Relaxed structures: Im-3m Na(110) on I41md TaP(101)

8 cells of Na(110) on 5 of TaP(101), with [1-1-2] along [1-5-1]; the film is strained by −0.1% and −0.9% in the plane and +0.7% along its normal. The learned potential PET-MAD placed the film on the substrate, for up to three pairs of terminations. DFT then relaxed up to 6 Å on each side of the interface, with the rest of the substrate held and the rest of the film rigid, and the same atoms of each slab alone.

The interface (Na32P40Ta40), relaxed in r2SCAN+rVV10:
112
Lattice="-8.2942 -5.9123 0 8.2942 -5.9123 0 0 0 35.84" pbc="T T F"
Ta -6.639 -5.976 6.769
Ta -3.321 -5.976 6.769
Ta -0.003 -5.976 6.769
Ta 3.314 -5.976 6.769
Ta 6.632 -5.976 6.769
Ta 0 -9.58 7.445
Ta -4.977 -3.668 7.445
Ta -1.659 -3.668 7.445
Ta 1.659 -3.668 7.445
Ta 4.976 -3.668 7.445
P -4.976 -7.64 7.721
P -1.659 -7.64 7.721
P 1.659 -7.64 7.721
P 4.977 -7.64 7.721
P 0 -1.728 7.721
P -6.635 -4.875 8.839
P -3.318 -4.875 8.839
P 0 -4.875 8.839
P 3.318 -4.875 8.839
P 6.635 -4.875 8.839
Ta -3.317 -7.22 9.721
Ta 0.001 -7.22 9.721
Ta 3.318 -7.22 9.721
Ta -1.658 -1.307 9.721
Ta 1.659 -1.307 9.721
Ta 0 -10.383 10.627
Ta -4.976 -4.471 10.627
Ta -1.658 -4.471 10.627
Ta 1.659 -4.471 10.627
Ta 4.977 -4.471 10.627
P -1.659 -8.543 11.083
P 1.658 -8.543 11.083
P -3.318 -2.63 11.083
P 0 -2.631 11.083
P 3.317 -2.631 11.083
P -6.635 -5.887 11.89
P -3.318 -5.887 11.89
P 0 -5.887 11.89
P 3.318 -5.887 11.89
P 6.635 -5.887 11.89
Ta -3.318 -8.171 12.951
Ta 0 -8.171 12.951
Ta 3.318 -8.171 12.951
Ta -1.659 -2.258 12.951
Ta 1.659 -2.258 12.951
Ta -0.004 -11.352 13.759
Ta -4.978 -5.439 13.755
Ta -1.658 -5.44 13.755
Ta 1.663 -5.44 13.759
Ta 4.977 -5.436 13.76
P -1.659 -9.528 14.312
P 1.66 -9.531 14.306
P -3.318 -3.619 14.308
P -0.001 -3.619 14.306
P 3.318 -3.616 14.311
P -6.639 -6.821 15.048
P -3.318 -6.821 15.046
P 0.003 -6.821 15.048
P 3.33 -6.82 15.064
P 6.623 -6.82 15.064
Ta -3.318 -9.054 16.214
Ta 0.005 -9.059 16.201
Ta 3.317 -9.067 16.208
Ta -1.658 -3.155 16.207
Ta 1.653 -3.147 16.2
Ta -4.976 -6.311 16.865
Ta -1.66 -6.311 16.865
Ta 1.658 -6.325 16.871
Ta 4.977 -6.325 16.922
Ta 0.001 -0.413 16.872
P 1.654 -10.453 17.548
P -1.647 -10.424 17.54
P 0.005 -4.541 17.549
P 3.306 -4.512 17.539
P -3.318 -4.529 17.56
P -3.318 -7.613 18.245
P -0.033 -7.646 18.238
P 1.692 -1.736 18.237
P 3.297 -7.66 18.252
P -1.638 -1.749 18.252
Na 4.971 -3.91 19.816
Na 2.108 -5.741 19.947
Na 1.499 -9.01 20
Na 7.821 -5.74 19.954
Na 0.16 -3.094 20.002
Na -3.318 -2.973 20.044
Na -5.078 -6.208 20.081
Na -1.566 -6.206 20.079
Na -1.217 -9.065 23.024
Na 4.975 -6.069 23.036
Na 2.869 -3.154 23.027
Na -7.421 -6.043 23.234
Na 0.781 -6.044 23.234
Na 2.919 -9.071 23.253
Na -3.321 -6.029 23.278
Na -1.266 -3.16 23.253
Na -3.321 -9.015 26.069
Na 0.826 -9.015 26.069
Na -5.395 -6.059 26.069
Na -1.247 -6.059 26.069
Na 2.9 -6.059 26.069
Na 7.047 -6.059 26.069
Na -3.321 -3.103 26.069
Na 0.826 -3.103 26.069
Na -1.247 -9.011 29.046
Na 2.9 -9.011 29.046
Na -7.468 -6.055 29.046
Na -3.321 -6.055 29.046
Na 0.826 -6.055 29.046
Na 4.973 -6.055 29.046
Na -1.247 -3.099 29.046
Na 2.9 -3.099 29.046

The strained slab of Im-3m Na(110) alone (Na32), relaxed in r2SCAN+rVV10:
32
Lattice="-8.2942 -5.9123 0 8.2942 -5.9123 0 0 0 22.4" pbc="T T F"
Na -3.321 -8.996 6.788
Na 0.867 -9.027 6.798
Na -5.373 -6.099 6.788
Na -1.26 -6.1 6.795
Na 2.854 -5.999 6.781
Na 7.095 -6.003 6.782
Na 0.786 -3.114 6.804
Na -3.322 -2.981 6.793
Na 4.966 -6.051 9.633
Na -1.253 -9.004 9.675
Na 2.897 -9.007 9.695
Na -7.465 -6.058 9.695
Na 0.814 -6.058 9.694
Na -3.324 -6.042 9.694
Na -1.255 -3.097 9.698
Na 2.895 -3.091 9.675
Na -3.322 -9.004 12.627
Na 0.825 -9.004 12.627
Na -5.396 -6.047 12.627
Na -1.249 -6.047 12.627
Na 2.898 -6.047 12.627
Na 7.045 -6.047 12.627
Na -3.322 -3.091 12.627
Na 0.825 -3.091 12.627
Na -1.249 -8.999 15.604
Na 2.899 -8.999 15.604
Na -7.469 -6.043 15.604
Na -3.322 -6.043 15.604
Na 0.825 -6.043 15.604
Na 4.972 -6.043 15.604
Na -1.249 -3.087 15.604
Na 2.899 -3.087 15.604

The interface (Na32P40Ta40), relaxed in r2SCAN+rVV10:
112
Lattice="-8.2942 -5.9123 0 8.2942 -5.9123 0 0 0 38.4" pbc="T T F"
P -1.671 -10.051 7.65
P 1.646 -10.051 7.65
P -3.33 -4.138 7.65
P -0.012 -4.138 7.65
P 3.305 -4.138 7.65
Ta -6.635 -6.183 8.883
Ta -3.317 -6.183 8.883
Ta 0 -6.183 8.883
Ta 3.318 -6.183 8.883
Ta 6.636 -6.183 8.883
Ta 0 -9.549 9.505
Ta -4.977 -3.637 9.505
Ta -1.659 -3.637 9.505
Ta 1.659 -3.637 9.505
Ta 4.976 -3.637 9.505
P -4.976 -7.679 9.984
P -1.658 -7.679 9.984
P 1.659 -7.679 9.984
P 4.977 -7.679 9.984
P 0 -1.767 9.984
P -6.636 -4.939 10.916
P -3.319 -4.939 10.916
P -0.001 -4.939 10.916
P 3.317 -4.939 10.916
P 6.635 -4.939 10.916
Ta -3.317 -7.256 11.912
Ta 0.001 -7.256 11.912
Ta 3.319 -7.256 11.912
Ta -1.658 -1.344 11.912
Ta 1.66 -1.344 11.912
Ta 0.001 -10.424 12.732
Ta -4.976 -4.511 12.732
Ta -1.658 -4.511 12.732
Ta 1.659 -4.511 12.732
Ta 4.977 -4.511 12.732
P -1.659 -8.611 13.243
P 1.659 -8.611 13.243
P -3.318 -2.699 13.243
P 0 -2.698 13.243
P 3.318 -2.699 13.243
P -6.635 -5.887 14.039
P -3.318 -5.887 14.039
P 0 -5.887 14.039
P 3.318 -5.887 14.039
P 6.635 -5.887 14.039
Ta -3.317 -8.17 15.118
Ta -0.008 -8.171 15.111
Ta 3.315 -8.172 15.103
Ta -1.656 -2.259 15.103
Ta 1.667 -2.259 15.111
Ta -0.001 -11.368 15.91
Ta -4.975 -5.46 15.909
Ta -1.66 -5.46 15.909
Ta 1.66 -5.455 15.91
Ta 4.977 -5.452 15.911
P 1.65 -9.542 16.438
P -3.318 -3.63 16.431
P 0.009 -3.63 16.437
P -1.668 -9.541 16.466
P 3.328 -3.629 16.465
P -6.626 -6.84 17.238
P -0.01 -6.84 17.239
P 3.316 -6.838 17.226
P 6.637 -6.838 17.226
P -3.317 -6.844 17.258
Ta -3.317 -9.11 18.342
Ta -0.003 -9.103 18.292
Ta 3.313 -9.094 18.259
Ta -1.655 -3.182 18.259
Ta 1.662 -3.191 18.29
Ta 1.654 -6.296 18.948
Ta 4.976 -6.316 18.949
Ta 0.006 -0.386 18.949
Ta -4.978 -6.219 18.961
Ta -1.657 -6.215 18.961
P -1.649 -10.484 19.709
P 1.645 -10.405 19.675
P 3.308 -4.57 19.708
P 0.015 -4.489 19.678
P -3.319 -4.436 19.702
Na 3.1 -8.524 21.433
Na -0.859 -8.339 21.41
Na -1.459 -2.613 21.436
Na 2.467 -2.435 21.408
Na 0.614 -11.355 22.138
Na -3.338 -5.948 22.08
Na 1.033 -5.462 22.138
Na 4.97 -5.016 22.054
Na -3.325 -8.491 24.802
Na 0.821 -8.505 24.777
Na -3.337 -2.621 24.761
Na 0.81 -2.592 24.778
Na -5.429 -5.559 24.959
Na -1.234 -5.551 24.95
Na 2.938 -5.568 25.024
Na 6.99 -5.575 25.022
Na -1.258 -8.544 27.79
Na 2.889 -8.544 27.79
Na -7.479 -5.588 27.79
Na -3.331 -5.588 27.79
Na 0.816 -5.588 27.79
Na 4.963 -5.588 27.79
Na -1.258 -2.632 27.79
Na 2.889 -2.632 27.79
Na -3.331 -8.54 30.767
Na 0.816 -8.54 30.767
Na -5.405 -5.584 30.767
Na -1.258 -5.584 30.767
Na 2.889 -5.584 30.767
Na 7.037 -5.584 30.767
Na -3.331 -2.628 30.767
Na 0.816 -2.628 30.767
